Relaxed point defects in Cu2CdGeS4 (I-42m)

Each is one defect in a periodic cell, named by the atoms that it adds and removes. Nearby atoms may have rearranged, and its site needn't be the most stable one. Unless it was free, the lattice is the bulk crystal's, which may come from another functional.

One S vacancy (Cd6Cu12Ge6S23, charge -2), relaxed in r2SCAN+rVV10:
47
Lattice="2.7386 -8.2158 -5.2046 2.7386 8.2158 -5.2046 8.2158 -2.7386 5.2046" pbc="T T T"
Cu 5.392 -2.634 -7.991
Cu 8.187 -0.209 -7.725
Cu 5.263 2.685 -7.711
S 4.267 -4.175 -6.779
S 6.676 -1.352 -6.535
S 4.108 1.169 -6.516
Ge 5.268 -5.635 -5.205
Cd 8.241 -2.841 -5.161
Ge 5.449 -0.052 -5.18
Cd 3.389 -7.574 -4.122
S 12.289 -4.062 -4.049
S 6.691 -4.279 -3.857
S 4.234 4.279 -3.856
S 4.18 -1.288 -3.803
S 9.71 -1.246 -3.828
S 6.729 1.227 -3.846
Cu 8.172 -5.514 -2.654
Cu 10.953 -2.841 -2.692
Cu 5.493 2.79 -2.685
Cu 5.464 -2.8 -2.641
Cu 2.719 -0.02 -2.569
Cu 8.204 -0.015 -2.607
S 6.93 -7.051 -1.466
S 3.929 -4.056 -1.471
S 4.013 1.541 -1.512
S 7.003 3.992 -1.469
S 9.444 -4.028 -1.441
S 6.951 -1.534 -1.422
S 9.463 1.497 -1.436
S 9.592 -9.523 -1.275
S 1.42 -1.376 -1.28
Ge 8.251 -8.271 -0.055
Cd 5.481 -5.507 -0.072
Cd 11.011 -5.543 -0.121
Ge 2.709 -2.708 -0.09
Cd 5.424 0.044 -0.102
Ge 8.221 -2.767 -0.03
Ge 8.242 2.779 -0.001
Cd 10.888 0.027 0.058
S 4.002 -1.502 1.349
S 6.941 1.472 1.338
S 9.475 -6.965 1.357
S 6.951 -4.008 1.355
S 9.419 -1.523 1.402
Cu 8.279 -5.42 2.628
Cu 5.559 -2.664 2.627
Cu 8.164 0.01 2.611

One S vacancy (Cd6Cu12Ge6S23, charge -1, atomic moments summing to 0.6 μB), relaxed in r2SCAN+rVV10:
47
Lattice="2.7386 -8.2158 -5.2046 2.7386 8.2158 -5.2046 8.2158 -2.7386 5.2046" pbc="T T T"
Cu 5.401 -2.728 -7.922
Cu 8.265 -0.243 -7.689
Cu 5.21 2.776 -7.691
S 4.267 -4.254 -6.693
S 6.658 -1.303 -6.603
S 4.149 1.172 -6.591
Cd 8.191 -2.819 -5.206
Ge 5.458 -0.021 -5.189
Ge 5.278 -5.679 -5.149
Cd 3.301 -7.641 -4.419
S 12.278 -4.128 -3.953
S 6.659 -4.288 -3.866
S 4.185 -1.262 -3.821
S 9.69 -1.25 -3.845
S 6.722 1.247 -3.828
S 4.247 4.247 -3.832
Cu 8.177 -5.496 -2.689
Cu 5.455 -2.78 -2.652
Cu 10.92 -2.82 -2.692
Cu 2.701 -0.026 -2.57
Cu 8.211 -0.007 -2.613
Cu 5.488 2.766 -2.608
S 6.951 -7.019 -1.464
S 3.936 -4.032 -1.469
S 3.976 1.519 -1.464
S 9.436 -4.023 -1.446
S 6.957 -1.533 -1.439
S 9.473 1.501 -1.435
S 7.011 3.999 -1.443
S 9.591 -9.532 -1.258
S 1.418 -1.369 -1.252
Cd 5.484 -5.487 -0.052
Cd 11.01 -5.519 -0.124
Ge 2.713 -2.717 -0.058
Cd 5.472 0.048 -0.104
Ge 8.236 -8.263 -0.048
Ge 8.223 -2.757 -0.036
Cd 10.921 0.01 0.022
Ge 8.26 2.775 -0.01
S 9.447 -6.928 1.34
S 4.029 -1.502 1.342
S 6.976 1.488 1.346
S 6.966 -3.994 1.359
S 9.433 -1.512 1.388
Cu 8.276 -5.398 2.646
Cu 5.568 -2.673 2.634
Cu 8.165 -0.011 2.618

One Cd vacancy (Cd5Cu12Ge6S24, charge -2), relaxed in r2SCAN+rVV10:
47
Lattice="2.7386 -8.2158 -5.2046 2.7386 8.2158 -5.2046 8.2158 -2.7386 5.2046" pbc="T T T"
Cu 5.435 -2.69 -7.888
S 4.271 -4.224 -6.623
S 6.727 -1.235 -6.632
S 4.245 1.245 -6.627
Ge 5.429 -5.522 -5.163
Cd 2.747 -2.773 -5.209
Cd 8.238 -2.736 -5.238
Ge 5.482 -0.005 -5.223
Cd 2.751 2.743 -5.211
S 4.129 -6.822 -3.98
S 12.308 -4.125 -3.95
S 6.735 -4.222 -3.827
S 4.215 -1.227 -3.806
S 9.705 -1.231 -3.824
S 6.717 1.249 -3.809
S 4.249 4.239 -3.826
Cu 5.436 -8.158 -2.695
Cu 2.787 -5.51 -2.709
Cu 11.009 -2.777 -2.682
Cu 8.213 -5.484 -2.599
Cu 5.46 -2.746 -2.605
Cu 8.205 -0.005 -2.601
Cu 5.471 2.75 -2.585
Cu 2.685 -0.047 -2.527
Cu 10.989 2.772 -2.529
S 6.959 -6.999 -1.409
S 3.966 -4.008 -1.411
S 9.484 -3.969 -1.414
S 6.968 -1.512 -1.382
S 3.98 1.496 -1.388
S 9.442 1.491 -1.387
S 6.996 3.955 -1.393
S 9.561 -9.556 -1.258
S 1.401 -1.411 -1.265
Ge 8.276 -8.266 -0.052
Ge 2.703 -2.688 -0.056
Cd 5.494 -5.471 -0.011
Ge 8.238 -2.749 0.016
Cd 5.463 0 0.03
Ge 8.276 2.783 0.068
S 9.434 -6.956 1.4
S 6.975 -3.979 1.408
S 3.993 -1.522 1.411
S 9.474 -1.49 1.408
S 6.985 1.48 1.411
Cu 5.518 -2.689 2.671
Cu 8.182 -0.044 2.682

One Cd vacancy (Cd5Cu12Ge6S24, charge -1, atomic moments summing to 0.9 μB), relaxed in r2SCAN+rVV10:
47
Lattice="2.7386 -8.2158 -5.2046 2.7386 8.2158 -5.2046 8.2158 -2.7386 5.2046" pbc="T T T"
Cu 5.429 -2.685 -7.885
S 4.265 -4.224 -6.622
S 6.724 -1.231 -6.623
S 4.248 1.243 -6.622
Ge 5.429 -5.521 -5.164
Cd 2.748 -2.764 -5.209
Cd 8.233 -2.741 -5.234
Ge 5.478 -0.004 -5.21
Cd 2.748 2.74 -5.217
S 4.121 -6.832 -3.99
S 12.323 -4.114 -3.964
S 6.732 -4.229 -3.821
S 4.21 -1.225 -3.796
S 9.711 -1.238 -3.82
S 6.717 1.25 -3.8
S 4.238 4.24 -3.822
Cu 5.432 -8.153 -2.698
Cu 2.795 -5.52 -2.71
Cu 11.017 -2.785 -2.684
Cu 8.213 -5.49 -2.605
Cu 5.458 -2.751 -2.612
Cu 8.207 -0.009 -2.605
Cu 5.466 2.752 -2.588
Cu 2.678 -0.045 -2.529
S 6.962 -6.998 -1.406
S 3.963 -4.004 -1.41
S 9.483 -3.972 -1.417
S 6.966 -1.512 -1.384
S 3.979 1.497 -1.385
S 9.444 1.492 -1.391
S 6.997 3.959 -1.394
S 9.558 -9.555 -1.261
S 1.402 -1.412 -1.265
Ge 8.274 -8.265 -0.043
Cd 5.489 -5.475 -0.012
Ge 2.699 -2.69 -0.048
Ge 8.24 -2.745 0.012
Cd 5.47 0.004 0.027
Ge 8.282 2.785 0.064
S 9.447 -6.959 1.407
S 6.979 -3.984 1.402
S 3.993 -1.514 1.418
S 9.473 -1.484 1.407
S 6.994 1.485 1.41
Cu 8.259 -5.446 2.67
Cu 5.523 -2.688 2.662
Cu 8.172 -0.045 2.68

One Ge vacancy (Cd6Cu12Ge5S24, charge -4), loosely relaxed in r2SCAN+rVV10:
47
Lattice="2.7386 -8.2158 -5.2046 2.7386 8.2158 -5.2046 8.2158 -2.7386 5.2046" pbc="T T T"
Cd 5.471 -0.005 -10.255
Cu 5.536 -2.699 -7.785
Cu 8.191 -0.078 -7.797
Cu 5.363 2.729 -7.779
S 4.217 -4.214 -6.615
S 6.647 -1.162 -6.626
S 4.32 1.149 -6.612
Cd 8.067 -2.594 -5.359
Cd 2.905 2.577 -5.323
Ge 5.478 -5.446 -5.206
Ge 10.927 0.023 -5.199
Ge 5.491 5.426 -5.2
Cd 2.897 -2.585 -5.085
Cd 8.065 2.571 -5.066
S 9.67 -1.232 -3.854
S 4.253 -6.673 -3.775
S 6.734 -4.2 -3.81
S 4.3 -1.16 -3.791
S 6.632 1.141 -3.802
S 4.231 4.211 -3.817
S 12.144 -4.249 -3.741
Cu 8.203 -5.473 -2.602
Cu 5.407 -2.697 -2.615
Cu 10.956 -2.632 -2.564
Cu 2.759 -0.067 -2.616
Cu 8.194 0.076 -2.633
Cu 5.56 2.715 -2.645
Cu 10.954 2.743 -2.584
Cu 8.217 5.467 -2.601
S 9.472 -9.48 -1.358
S 6.956 -6.976 -1.424
S 3.985 -4.028 -1.389
S 9.478 -3.994 -1.405
S 7.031 -1.541 -1.44
S 3.951 1.539 -1.439
S 1.46 -1.487 -1.318
S 9.505 1.468 -1.335
S 6.965 4.005 -1.349
Cd 5.486 -0.009 -0.169
Ge 8.243 -2.758 0.006
Ge 8.237 2.743 -0.002
S 9.467 -6.908 1.326
S 4.041 -1.483 1.328
S 6.932 1.47 1.349
S 6.951 -4.015 1.365
S 9.466 -1.492 1.413
Cu 8.201 0.002 2.604

One Ge vacancy (Cd6Cu12Ge5S24, charge -3, atomic moments summing to 0.8 μB), loosely relaxed in r2SCAN+rVV10:
47
Lattice="2.7386 -8.2158 -5.2046 2.7386 8.2158 -5.2046 8.2158 -2.7386 5.2046" pbc="T T T"
Cd 5.472 -0.001 -10.274
Cu 5.541 -2.702 -7.801
Cu 8.187 -0.067 -7.798
Cu 5.378 2.729 -7.784
S 6.633 -1.157 -6.655
S 4.217 -4.216 -6.617
S 4.324 1.151 -6.643
Cd 8.059 -2.581 -5.325
Cd 2.903 2.562 -5.292
Ge 5.492 -5.442 -5.222
Ge 10.938 0.021 -5.195
Ge 5.488 5.436 -5.194
Cd 2.89 -2.594 -5.08
Cd 8.085 2.597 -5.061
S 4.263 -6.666 -3.795
S 12.139 -4.258 -3.768
S 6.724 -4.19 -3.809
S 9.672 -1.232 -3.833
S 4.31 -1.143 -3.823
S 6.648 1.148 -3.819
S 4.235 4.203 -3.803
Cu 5.581 2.709 -2.65
Cu 8.192 -5.466 -2.606
Cu 5.381 -2.689 -2.631
Cu 10.958 -2.638 -2.568
Cu 2.768 -0.084 -2.617
Cu 8.188 0.076 -2.632
Cu 10.949 2.739 -2.58
Cu 8.215 5.459 -2.6
S 9.465 -9.478 -1.362
S 6.96 -6.972 -1.405
S 3.985 -4.018 -1.379
S 9.474 -3.999 -1.398
S 7.016 -1.543 -1.437
S 3.959 1.531 -1.447
S 1.464 -1.491 -1.322
S 9.508 1.455 -1.333
S 6.952 4.011 -1.339
Cd 5.481 -0.013 -0.15
Ge 8.241 -2.753 0.006
Ge 8.22 2.724 -0.006
S 9.471 -6.916 1.349
S 6.96 -4.008 1.376
S 4.028 -1.481 1.352
S 9.473 -1.5 1.417
S 6.925 1.469 1.36
Cu 8.201 -0.002 2.6

One interstitial S atom (Cd6Cu12Ge6S25, charge -2), loosely relaxed in r2SCAN+rVV10:
49
Lattice="2.7386 -8.2158 -5.2046 2.7386 8.2158 -5.2046 8.2158 -2.7386 5.2046" pbc="T T T"
Cu 5.455 -2.243 -8.14
Cu 5.5 2.616 -7.746
Cu 8.342 -0.257 -7.526
S 6.649 -1.355 -6.477
S 4.147 1.316 -6.458
S 4.122 -5.023 -6.114
Cd 3.115 -7.63 -5.497
Cd 2.978 -2.971 -5.367
Cd 8.328 -2.826 -5.21
Ge 5.42 0.004 -5.17
Cd 8.155 2.676 -5.166
Ge 5.483 5.475 -5.196
Ge 5.73 -5.735 -4.876
S 12.414 -3.581 -4.23
S 4.117 -1.246 -3.84
S 9.718 -1.216 -3.818
S 6.777 -4.163 -3.7
S 6.644 1.241 -3.749
S 4.264 4.332 -3.742
S 4.451 -6.894 -3.422
Cu 2.596 0.067 -2.652
Cu 5.37 -2.701 -2.64
Cu 11.045 -2.703 -2.65
Cu 8.234 0.065 -2.64
Cu 8.227 -5.508 -2.512
Cu 5.446 2.801 -2.497
S 9.376 -9.363 -1.611
S 7.13 -1.659 -1.574
S 9.663 -4.108 -1.455
S 3.987 -3.999 -1.388
S 1.498 -1.511 -1.397
S 3.991 1.382 -1.433
S 9.455 1.544 -1.446
S 7.066 3.971 -1.418
S 6.997 -6.987 -1.287
Cd 5.484 -0.327 -0.276
Ge 8.315 -2.904 -0.105
Ge 8.301 -8.243 0.014
Cd 10.8 0.166 0.187
Ge 8.364 2.788 0.181
S 6.389 1.628 0.911
S 7.012 -4.065 1.32
S 9.267 -1.509 1.344
S 9.564 -7.013 1.41
S 4.022 -1.524 1.381
S 9.205 1.828 2.049
Cu 7.635 0.164 2.083
Cu 5.518 -2.819 2.54
Cu 8.279 -5.519 2.573

One interstitial S atom (Cd6Cu12Ge6S25, charge -1, atomic moments summing to 0.8 μB), loosely relaxed in r2SCAN+rVV10:
49
Lattice="2.7386 -8.2158 -5.2046 2.7386 8.2158 -5.2046 8.2158 -2.7386 5.2046" pbc="T T T"
Cu 5.502 -2.195 -8.236
Cu 5.504 2.605 -7.767
Cu 8.324 -0.261 -7.594
S 6.645 -1.346 -6.505
S 4.153 1.299 -6.488
S 4.08 -4.819 -6.122
Cd 2.871 -2.861 -5.231
Cd 8.284 -2.826 -5.211
Ge 5.42 0.011 -5.181
Cd 8.185 2.678 -5.169
Ge 5.644 -5.676 -4.908
S 12.315 -3.6 -4.203
S 4.176 -1.233 -3.794
S 9.681 -1.22 -3.835
S 6.631 1.263 -3.771
S 4.268 4.325 -3.777
S 6.778 -4.198 -3.702
S 4.411 -6.906 -3.497
Cu 8.193 0.052 -2.673
Cu 5.419 -2.721 -2.61
Cu 10.979 -2.674 -2.629
Cu 2.665 0.041 -2.61
Cu 8.246 5.385 -2.63
Cu 8.219 -5.517 -2.534
Cu 5.439 2.808 -2.528
S 9.401 -9.412 -1.557
S 7.103 -1.615 -1.527
S 9.431 1.532 -1.507
S 9.61 -4.078 -1.437
S 3.997 -4.025 -1.409
S 1.528 -1.54 -1.417
S 3.968 1.463 -1.405
S 7.027 3.95 -1.397
S 6.979 -7.016 -1.319
Cd 5.415 -0.262 -0.28
Cd 0.353 0.44 -0.274
Ge 8.291 -2.858 -0.072
Ge 8.275 -8.247 0.014
Ge 2.783 -2.763 -0.007
Cd 10.831 0.151 0.092
Ge 8.336 2.744 0.11
S 6.513 1.484 1.077
S 7.012 -4.048 1.34
S 9.525 -7.044 1.435
S 4.046 -1.549 1.377
S 9.377 -1.536 1.355
S 9.307 1.85 1.914
Cu 7.896 0.155 2.306
Cu 8.272 -5.512 2.563

One interstitial Cu atom (Cd6Cu13Ge6S24, charge +1), relaxed in r2SCAN+rVV10:
49
Lattice="2.7386 -8.2158 -5.2046 2.7386 8.2158 -5.2046 8.2158 -2.7386 5.2046" pbc="T T T"
Cu 5.459 -2.721 -7.79
Cu 8.203 0.002 -7.807
Cu 5.484 2.73 -7.803
S 4.232 -4.255 -6.637
S 6.717 -1.239 -6.606
S 4.256 1.22 -6.611
Cd 2.762 -8.184 -5.214
Ge 5.475 -5.467 -5.21
Cd 2.765 -2.777 -5.209
Cd 8.217 -2.704 -5.2
Ge 5.487 -0.015 -5.193
Cd 2.87 2.74 -5.206
Cd 8.193 2.697 -5.213
S 4.244 -6.707 -3.809
S 6.735 -4.223 -3.829
S 12.225 -4.179 -3.783
S 4.209 -1.238 -3.813
S 9.713 -1.235 -3.794
S 6.709 1.238 -3.779
S 4.233 4.278 -3.79
Cu 5.43 -2.766 -2.662
Cu 8.149 -5.482 -2.581
Cu 10.944 -2.727 -2.585
Cu 2.763 -0.011 -2.55
Cu 8.209 0.001 -2.592
Cu 5.484 2.772 -2.619
S 9.454 -9.461 -1.409
S 6.965 -6.998 -1.399
S 3.986 -3.991 -1.399
S 9.482 -4.042 -1.432
S 6.972 -1.565 -1.39
S 1.494 -1.501 -1.395
S 3.976 1.538 -1.435
S 9.47 1.54 -1.379
S 6.956 4.019 -1.418
Ge 8.223 -8.22 0.003
Ge 8.22 -2.882 -0.007
Ge 2.755 -2.737 -0.005
Cd 5.359 0.001 -0.03
Cu 8.213 -0.008 -0.011
Ge 8.234 2.87 -0.004
S 6.967 1.542 1.347
S 9.483 -6.991 1.395
S 6.938 -4.027 1.413
S 3.979 -1.493 1.413
S 9.46 -1.542 1.362
Cu 8.28 -5.469 2.548
Cu 5.479 -2.731 2.597
Cu 8.203 -0.013 2.583

One interstitial Cd atom (Cd7Cu12Ge6S24, charge +2), loosely relaxed in r2SCAN+rVV10:
49
Lattice="2.7386 -8.2158 -5.2046 2.7386 8.2158 -5.2046 8.2158 -2.7386 5.2046" pbc="T T T"
Cd 5.525 0.009 -10.354
Cu 5.333 -2.775 -7.868
Cu 8.163 -0.05 -7.744
S 4.243 1.085 -6.745
S 6.627 -1.306 -6.645
S 4.199 -4.302 -6.506
Cd 3.433 3.277 -6.069
Cd 8.13 -2.662 -5.17
Ge 5.44 -0.037 -5.214
Ge 10.914 -0.024 -5.179
Cd 8.212 2.71 -5.216
Ge 5.563 -5.509 -5.141
S 12.111 -4.179 -3.865
S 6.662 1.25 -3.851
S 4.194 4.279 -3.884
S 4.277 -6.722 -3.774
S 6.748 -4.228 -3.762
S 4.257 -1.292 -3.789
S 9.638 -1.21 -3.77
Cu 5.385 2.741 -2.699
Cu 2.771 -5.478 -2.617
Cu 5.486 -2.765 -2.562
Cu 10.811 -2.768 -2.632
Cu 8.104 0.012 -2.619
Cu 8.156 -5.515 -2.538
Cu 2.831 -0.056 -2.523
Cu 10.946 2.693 -2.531
S 6.78 4.14 -1.569
S 6.946 -7.025 -1.388
S 3.969 -3.979 -1.377
S 9.421 -4.028 -1.384
S 1.496 -1.5 -1.389
S 6.974 -1.525 -1.373
S 4 1.506 -1.406
S 9.264 1.577 -1.419
S 9.349 -9.579 -1.35
Ge 7.999 3.022 -0.14
Cd 10.926 -5.436 0.037
Ge 8.198 -2.784 0.014
Ge 2.815 -2.643 0.018
Cd 5.531 0.033 -0.038
Cd 9.417 0.824 1.129
S 6.928 1.651 1.306
S 9.451 -6.986 1.398
S 6.966 -4.032 1.407
S 9.604 -1.638 1.36
S 4.009 -1.387 1.389
Cu 5.455 -2.746 2.464
Cu 8.533 -0.662 3.132

One interstitial Cd atom (Cd7Cu12Ge6S24, charge +1, atomic moments summing to 0.7 μB), relaxed in r2SCAN+rVV10:
49
Lattice="2.7386 -8.2158 -5.2046 2.7386 8.2158 -5.2046 8.2158 -2.7386 5.2046" pbc="T T T"
Cu 5.331 -2.758 -7.882
Cu 5.498 2.717 -7.784
Cu 8.191 -0.054 -7.731
S 4.207 1.091 -6.73
S 6.628 -1.299 -6.648
S 4.191 -4.295 -6.474
Cd 3.396 3.311 -6.052
Cd 2.813 -8.228 -5.165
Cd 8.116 -2.669 -5.17
Ge 5.423 -0.037 -5.227
Ge 10.914 -0.031 -5.17
Cd 8.181 2.695 -5.221
Ge 5.538 -5.514 -5.123
S 12.108 -4.148 -3.866
S 6.623 1.252 -3.856
S 4.207 4.308 -3.882
S 6.767 -4.255 -3.758
S 4.247 -1.285 -3.793
S 9.617 -1.204 -3.771
S 4.269 -6.746 -3.748
Cu 5.361 2.755 -2.698
Cu 5.494 -2.771 -2.597
Cu 10.787 -2.765 -2.631
Cu 8.08 0.014 -2.633
Cu 8.189 -5.534 -2.539
Cu 2.817 -0.047 -2.532
Cu 10.962 2.707 -2.538
S 9.218 1.631 -1.512
S 6.765 4.138 -1.548
S 6.958 -7.015 -1.374
S 3.999 -3.99 -1.416
S 9.427 -4.044 -1.38
S 1.526 -1.515 -1.387
S 6.969 -1.54 -1.398
S 3.982 1.508 -1.4
S 9.362 -9.579 -1.329
Cd 5.579 0.071 -0.067
Ge 8.024 3.013 -0.14
Ge 8.163 -2.822 0.019
Ge 2.884 -2.64 0.048
Cd 10.917 -5.45 0.053
Cd 9.534 0.802 1.1
S 6.97 1.644 1.308
S 9.451 -7.005 1.418
S 6.917 -4.067 1.414
S 9.539 -1.692 1.371
S 4.09 -1.324 1.395
Cu 5.45 -2.742 2.493
Cu 8.507 -0.612 3.103

One interstitial Ge atom (Cd6Cu12Ge7S24, charge +2), relaxed in r2SCAN+rVV10:
49
Lattice="2.7386 -8.2158 -5.2046 2.7386 8.2158 -5.2046 8.2158 -2.7386 5.2046" pbc="T T T"
Cu 5.398 -2.727 -7.812
Cu 8.204 -0.047 -7.768
S 4.281 1.128 -6.744
S 6.679 -1.286 -6.632
S 4.163 -4.247 -6.363
Cd 8.178 -2.707 -5.196
Ge 5.457 -0.033 -5.222
Ge 10.957 -0.021 -5.199
Ge 5.584 -5.548 -5.102
S 12.119 -4.176 -3.883
S 6.68 1.257 -3.868
S 4.195 4.255 -3.911
S 4.27 -6.742 -3.764
S 6.747 -4.209 -3.762
S 4.243 -1.243 -3.781
S 9.662 -1.222 -3.822
Cu 10.872 -2.738 -2.661
Cu 8.152 0.017 -2.659
Cu 5.402 2.751 -2.717
Cu 2.765 -5.488 -2.612
Cu 8.182 -5.478 -2.557
Cu 5.478 -2.733 -2.573
Cu 2.768 -0.004 -2.546
S 6.831 4.104 -1.581
S 9.346 1.574 -1.53
S 9.391 -9.605 -1.36
S 6.996 -7.027 -1.423
S 3.986 -3.998 -1.422
S 9.455 -3.983 -1.418
S 1.488 -1.518 -1.441
S 6.986 -1.491 -1.422
S 4.01 1.512 -1.407
Cd 11.118 0.03 -0.383
Ge 8.1 2.949 -0.224
Cd 5.486 -5.517 -0.052
Ge 2.776 -2.717 -0.05
Ge 8.174 -2.777 -0.037
Cd 0.09 -0.036 0.037
Cd 5.517 -0.015 -0.028
Cd 10.822 -5.37 0.155
S 9.57 -1.583 1.308
S 3.966 -1.438 1.345
S 6.934 1.673 1.281
S 9.448 -7.022 1.429
S 6.955 -4.003 1.36
Ge 9.346 1.102 1.523
Cu 5.447 -2.728 2.442
Cu 8.213 -5.486 2.562
Cu 8.527 -0.563 3.076

One interstitial Ge atom (Cd6Cu12Ge7S24, charge +1, atomic moments summing to 0.7 μB), relaxed in r2SCAN+rVV10:
49
Lattice="2.7386 -8.2158 -5.2046 2.7386 8.2158 -5.2046 8.2158 -2.7386 5.2046" pbc="T T T"
Cu 5.382 -2.701 -7.844
Cu 5.522 2.679 -7.801
Cu 8.231 -0.103 -7.708
S 4.212 1.173 -6.682
S 6.646 -1.299 -6.609
S 4.124 -4.255 -6.476
Cd 8.16 -2.736 -5.183
Ge 5.424 -0.025 -5.219
Ge 10.984 -0.039 -5.189
Ge 5.586 -5.475 -5.027
S 12.114 -4.164 -3.939
S 6.664 1.258 -3.875
S 4.181 4.265 -3.904
S 4.246 -1.26 -3.774
S 9.673 -1.242 -3.831
S 4.3 -6.8 -3.688
S 6.838 -4.182 -3.639
Cu 10.895 -2.754 -2.666
Cu 8.161 0.011 -2.7
Cu 5.375 2.743 -2.707
Cu 5.488 -2.728 -2.56
Cu 8.258 -5.487 -2.497
Cu 2.779 -0.003 -2.535
S 9.343 1.617 -1.631
S 6.809 4.132 -1.63
S 9.394 -9.634 -1.353
S 7.033 -7.04 -1.415
S 3.989 -4.004 -1.421
S 9.504 -3.981 -1.369
S 1.507 -1.522 -1.436
S 7.018 -1.48 -1.415
S 3.987 1.522 -1.399
Cd 10.981 0.068 -0.298
Ge 8.103 2.969 -0.306
Cd 5.485 -5.541 -0.07
Cd 5.485 -0.009 -0.095
Ge 8.196 -2.771 -0.032
Ge 2.775 -2.736 -0.038
Cd 10.877 -5.433 0.131
Cd 0.144 -0.008 0.052
S 6.854 1.733 1.169
S 6.956 -4.012 1.326
S 9.566 -1.604 1.33
S 3.977 -1.431 1.328
S 9.48 -7.046 1.442
Ge 9.201 1.172 1.564
Cu 5.461 -2.725 2.409
Cu 8.258 -5.463 2.522
Cu 8.523 -0.607 3.073

S in place of one Ge atom (Cd6Cu12Ge5S25, charge +1, atomic moments summing to 0.8 μB), relaxed in r2SCAN+rVV10:
48
Lattice="2.7386 -8.2158 -5.2046 2.7386 8.2158 -5.2046 8.2158 -2.7386 5.2046" pbc="T T T"
Cu 5.495 -2.75 -7.842
Cu 5.433 2.745 -7.813
S 6.734 -1.236 -6.76
S 4.261 1.202 -6.706
S 4.234 -4.211 -6.586
Cd 8.182 -2.712 -5.267
Cd 2.766 2.671 -5.25
Cd 2.739 -8.201 -5.199
Ge 5.49 -5.445 -5.191
Cd 2.786 -2.701 -5.152
S 5.487 -0.047 -5.198
Cd 8.189 2.687 -5.171
S 4.24 -6.696 -3.817
S 6.741 -4.201 -3.801
S 12.186 -4.23 -3.821
S 9.686 -1.238 -3.83
S 4.226 4.207 -3.84
S 4.223 -1.215 -3.661
S 6.685 1.23 -3.7
Cu 5.522 -8.229 -2.645
Cu 8.211 -5.461 -2.583
Cu 5.453 -2.739 -2.584
Cu 10.922 -2.706 -2.612
Cu 2.684 -0.006 -2.569
Cu 8.207 0.018 -2.598
Cu 10.935 2.741 -2.597
Cu 5.482 2.752 -2.581
S 9.461 -9.461 -1.411
S 6.974 -6.975 -1.392
S 3.978 -4.007 -1.388
S 9.476 -3.995 -1.372
S 1.475 -1.518 -1.393
S 6.985 -1.515 -1.377
S 3.964 1.505 -1.38
S 9.464 1.482 -1.398
S 6.984 3.976 -1.403
Ge 8.234 -8.22 -0.009
Ge 8.226 -2.755 0.018
Ge 2.744 -2.745 -0.003
Cd 5.493 0.01 -0.007
Ge 8.209 2.717 0.004
S 9.455 -6.956 1.398
S 6.956 -3.994 1.389
S 4.008 -1.51 1.382
S 9.453 -1.476 1.406
S 6.958 1.502 1.409
Cu 5.481 -2.746 2.6
Cu 8.22 0.026 2.622

Cu in place of one S atom (Cd6Cu13Ge6S23, charge +1), relaxed in r2SCAN+rVV10:
48
Lattice="2.7386 -8.2158 -5.2046 2.7386 8.2158 -5.2046 8.2158 -2.7386 5.2046" pbc="T T T"
Cu 5.452 -2.768 -7.824
Cu 8.419 -0.264 -7.557
Cu 5.203 2.924 -7.557
S 4.272 -4.268 -6.593
S 6.678 -1.228 -6.642
S 4.219 1.201 -6.631
Cd 2.814 -2.699 -5.284
Cd 8.217 -2.744 -5.222
Ge 5.499 0.034 -5.168
Cd 2.739 2.758 -5.199
Cd 2.85 -8.097 -5.09
Ge 5.364 -5.597 -5.105
S 6.695 -4.233 -3.852
S 12.246 -4.198 -3.812
S 4.236 -1.207 -3.806
S 9.704 -1.216 -3.816
S 6.747 1.281 -3.787
S 4.257 4.238 -3.798
Cu 4.265 -6.704 -3.333
Cu 8.217 -5.436 -2.7
Cu 10.919 -2.761 -2.642
Cu 5.503 -2.734 -2.648
Cu 2.747 0.021 -2.568
Cu 8.229 0.024 -2.578
Cu 5.488 2.755 -2.566
S 9.511 -9.447 -1.362
S 7.006 -6.934 -1.426
S 4.005 -3.966 -1.42
S 9.453 -3.982 -1.419
S 6.986 -1.501 -1.414
S 1.502 -1.449 -1.351
S 3.964 1.533 -1.382
S 9.496 1.528 -1.414
S 7.009 4.005 -1.406
Cd 5.531 0.069 -0.072
Ge 8.237 -8.208 0.008
Cd 5.512 -5.448 0.023
Ge 2.745 -2.721 0.016
Ge 8.249 -2.716 -0.006
Ge 8.259 2.765 -0.007
S 9.49 -6.897 1.347
S 6.995 -3.951 1.395
S 4.06 -1.471 1.351
S 9.482 -1.476 1.405
S 7.011 1.517 1.38
Cu 8.266 -5.425 2.605
Cu 5.521 -2.696 2.621
Cu 8.231 0.022 2.614

Cu in place of one S atom (Cd6Cu13Ge6S23, charge -1), loosely relaxed in r2SCAN+rVV10:
48
Lattice="2.7386 -8.2158 -5.2046 2.7386 8.2158 -5.2046 8.2158 -2.7386 5.2046" pbc="T T T"
Cu 8.117 -0.149 -7.93
Cu 5.342 -2.676 -7.841
Cu 4.951 2.911 -7.53
S 4.284 -4.26 -6.593
S 6.636 -1.216 -6.607
S 4.035 1.198 -6.536
Cd 8.381 -2.645 -5.432
Ge 5.508 5.228 -5.328
Cd 2.806 -2.74 -5.24
Ge 5.438 0.039 -5.183
Ge 5.509 -5.463 -5.076
Cd 3.266 -8.103 -4.688
S 7.018 -4.128 -3.996
S 12.174 -4.162 -3.883
S 4.235 -1.231 -3.78
S 9.671 -1.17 -3.85
S 6.706 1.314 -3.844
S 4.134 4.252 -3.694
Cu 4.275 -6.244 -3.302
Cu 5.665 -2.73 -2.82
Cu 10.849 -2.76 -2.704
Cu 8.207 -5.51 -2.645
Cu 8.155 0.044 -2.608
Cu 5.402 2.734 -2.582
Cu 10.899 2.822 -2.566
Cu 2.707 -0.057 -2.511
S 4.257 -4.399 -2.062
S 6.948 -7.07 -1.538
S 7.045 3.922 -1.506
S 9.451 -4.015 -1.407
S 6.958 -1.497 -1.406
S 3.955 1.481 -1.359
S 9.462 1.47 -1.392
S 1.439 -1.506 -1.318
S 9.604 -9.583 -1.231
Ge 8.245 -8.25 -0.078
Cd 5.489 -5.505 -0.145
Ge 8.208 -2.762 -0.018
Cd 5.43 -0.029 0.037
Ge 8.217 2.726 -0.004
Cd 10.869 0.035 0.159
S 9.366 -6.861 1.313
S 6.9 -4.001 1.318
S 3.977 -1.578 1.385
S 9.424 -1.564 1.441
S 7.003 1.441 1.403
Cu 5.565 -2.657 2.631
Cu 8.208 -0.043 2.697
